Relaxed surfaces of LaPd2Ga3 (P6/mmm)

Miller indices refer to the conventional cell with roughly a = 5.5 Å, c = 4.3 Å. A slab's termination, or an adsorbate's site, needn't be the most stable one. Unless it was free, the lattice is the bulk crystal's, which may come from another functional.

A (10-10) slab (6 Ga, 2 La and 4 Pd atoms), relaxed in r2SCAN with the first 6 atoms held:
12
Lattice="4.3062 0 0 0 5.4319 0 0 0 23.4802" pbc="T T F"
Ga 2.153 2.716 6.62
La 0 0 6.725
Pd 0 2.716 8.21
Ga 2.153 1.358 8.922
Ga 2.153 4.074 8.922
Pd 0 0 9.706
La 0 2.716 11.217
Ga 2.153 0 11.279
Pd 0 0 13.065
Ga 2.153 1.341 13.699
Ga 2.153 4.091 13.699
Pd 0 2.716 14.005

A (10-10) slab with H added as an adsorbate (12 Ga, 1 H, 4 La and 8 Pd atoms), relaxed in r2SCAN with the first 12 atoms held:
25
Lattice="4.3062 5.4319 0 -4.3062 5.4319 0 0 0 23.4802" pbc="T T F"
Pd 0 2.716 6.933
Pd 0 8.148 6.933
Ga -2.153 4.092 7.27
Ga 2.153 4.092 7.27
Ga -2.153 6.772 7.27
Ga 2.153 6.772 7.27
Pd 0 0 7.904
Pd 0 5.432 7.904
La 0 2.716 9.706
Ga -2.153 5.432 9.706
Ga 2.153 5.432 9.706
La 0 8.148 9.706
Pd -4.296 5.431 11.247
Pd -0.01 5.431 11.247
Ga 2.153 4.065 12.013
Ga -2.153 6.805 11.956
Ga -2.153 4.118 12.14
Ga 2.153 6.766 12.068
Pd 0.038 2.698 12.823
Pd -0.038 8.13 12.823
La 0.077 5.436 14.292
La 4.229 5.436 14.292
Ga -2.153 8.051 14.423
Ga 2.153 8.128 14.366
H 2.153 4.327 15.081

A (10-10) slab with H added as an adsorbate (12 Ga, 1 H, 4 La and 8 Pd atoms), relaxed in r2SCAN with the first 12 atoms held:
25
Lattice="4.3062 5.4319 0 -4.3062 5.4319 0 0 0 23.4802" pbc="T T F"
Pd 0 2.716 6.933
Pd 0 8.148 6.933
Ga -2.153 4.092 7.27
Ga 2.153 4.092 7.27
Ga -2.153 6.772 7.27
Ga 2.153 6.772 7.27
Pd 0 0 7.904
Pd 0 5.432 7.904
La 0 2.716 9.706
Ga -2.153 5.432 9.706
Ga 2.153 5.432 9.706
La 0 8.148 9.706
Pd 0.005 5.433 11.248
Pd 4.302 5.433 11.248
Ga -2.153 4.092 11.978
Ga -2.153 6.776 11.985
Ga 2.153 4.099 12.09
Ga 2.153 6.772 12.082
Pd -0.002 2.719 12.789
Pd 0.002 8.151 12.789
Ga -2.153 2.901 14.306
La 0.122 5.435 14.337
La 4.185 5.435 14.337
Ga -2.153 7.971 14.308
H 2.153 5.492 15.419

A (10-10) slab with H added as an adsorbate (12 Ga, 1 H, 4 La and 8 Pd atoms), relaxed in r2SCAN with the first 12 atoms held:
25
Lattice="4.3062 5.4319 0 -4.3062 5.4319 0 0 0 23.4802" pbc="T T F"
Pd 0 2.716 6.933
Pd 0 8.148 6.933
Ga -2.153 4.092 7.27
Ga 2.153 4.092 7.27
Ga -2.153 6.772 7.27
Ga 2.153 6.772 7.27
Pd 0 0 7.904
Pd 0 5.432 7.904
La 0 2.716 9.706
Ga -2.153 5.432 9.706
Ga 2.153 5.432 9.706
La 0 8.148 9.706
Pd 0 0.01 11.246
Pd 0 5.421 11.246
Ga -2.147 4.09 12.093
Ga 2.147 4.09 12.093
Ga -2.159 6.774 12.093
Ga 2.159 6.774 12.093
Pd 0 8.148 12.662
Pd 0 2.716 12.763
La 0 0.007 14.283
La 0 5.425 14.283
Ga -2.048 8.148 14.432
Ga 2.048 8.148 14.432
H 0 2.716 14.506

A (10-10) slab with CO added as an adsorbate (1 C, 12 Ga, 4 La, 1 O and 8 Pd atoms), relaxed in r2SCAN with the first 12 atoms held:
26
Lattice="4.3062 5.4319 0 -4.3062 5.4319 0 0 0 23.4802" pbc="T T F"
Pd 0 2.716 6.933
Pd 0 8.148 6.933
Ga -2.153 4.092 7.27
Ga 2.153 4.092 7.27
Ga -2.153 6.772 7.27
Ga 2.153 6.772 7.27
Pd 0 0 7.904
Pd 0 5.432 7.904
La 0 2.716 9.706
Ga -2.153 5.432 9.706
Ga 2.153 5.432 9.706
La 0 8.148 9.706
Pd 0.027 5.46 11.27
Pd 4.28 5.452 11.288
Ga -2.165 4.096 11.993
Ga 2.169 4.067 12.014
Ga -2.144 6.758 12.056
Ga 2.148 6.776 12.08
Pd 0.004 2.735 12.733
Pd 0.023 8.156 12.83
Ga 2.164 2.739 14.329
Ga -2.102 2.756 14.354
La -0.026 5.402 14.351
La 4.256 5.491 14.385
C 2.238 6.129 15.714
O 1.25 6.112 16.415

A (10-10) slab with CO added as an adsorbate (1 C, 12 Ga, 4 La, 1 O and 8 Pd atoms), relaxed in r2SCAN with the first 12 atoms held:
26
Lattice="4.3062 5.4319 0 -4.3062 5.4319 0 0 0 23.4802" pbc="T T F"
Pd 0 2.716 6.933
Pd 0 8.148 6.933
Ga -2.153 4.092 7.27
Ga 2.153 4.092 7.27
Ga -2.153 6.772 7.27
Ga 2.153 6.772 7.27
Pd 0 0 7.904
Pd 0 5.432 7.904
La 0 2.716 9.706
Ga -2.153 5.432 9.706
Ga 2.153 5.432 9.706
La 0 8.148 9.706
Pd -4.27 5.419 11.291
Pd -0.037 5.419 11.291
Ga 2.153 4.136 12.016
Ga 2.153 6.813 11.967
Ga -2.153 6.78 12.129
Ga -2.153 4.098 12.214
Pd -0.041 2.665 12.773
Pd 0.041 8.097 12.773
Ga 2.153 2.932 14.305
La -4.27 5.414 14.399
La -0.037 5.414 14.399
Ga 2.153 7.857 14.592
C -2.153 4.2 15.234
O -2.153 5.31 15.857

A (10-10) slab with CO added as an adsorbate (1 C, 12 Ga, 4 La, 1 O and 8 Pd atoms), relaxed in r2SCAN with the first 12 atoms held:
26
Lattice="4.3062 5.4319 0 -4.3062 5.4319 0 0 0 23.4802" pbc="T T F"
Ga -2.153 2.716 6.62
Ga 2.153 2.716 6.62
La 0 0 6.725
La 0 5.432 6.725
Pd 0 2.716 8.21
Pd 0 8.148 8.21
Ga -2.153 4.074 8.922
Ga 2.153 4.074 8.922
Ga -2.153 6.79 8.922
Ga 2.153 6.79 8.922
Pd 0 0 9.706
Pd 0 5.432 9.706
La 0.001 2.716 11.218
La 0 8.148 11.203
Ga -2.153 5.433 11.264
Ga 2.153 5.431 11.264
Pd 0 0.013 12.964
Pd 0 5.419 12.964
Ga -2.124 4.085 13.685
Ga 2.124 4.083 13.682
Ga -2.182 6.781 13.682
Ga 2.183 6.779 13.685
Pd 0.001 8.148 13.98
Pd -0.001 2.716 14.361
C 0.003 2.716 16.327
O 0.006 2.716 17.465
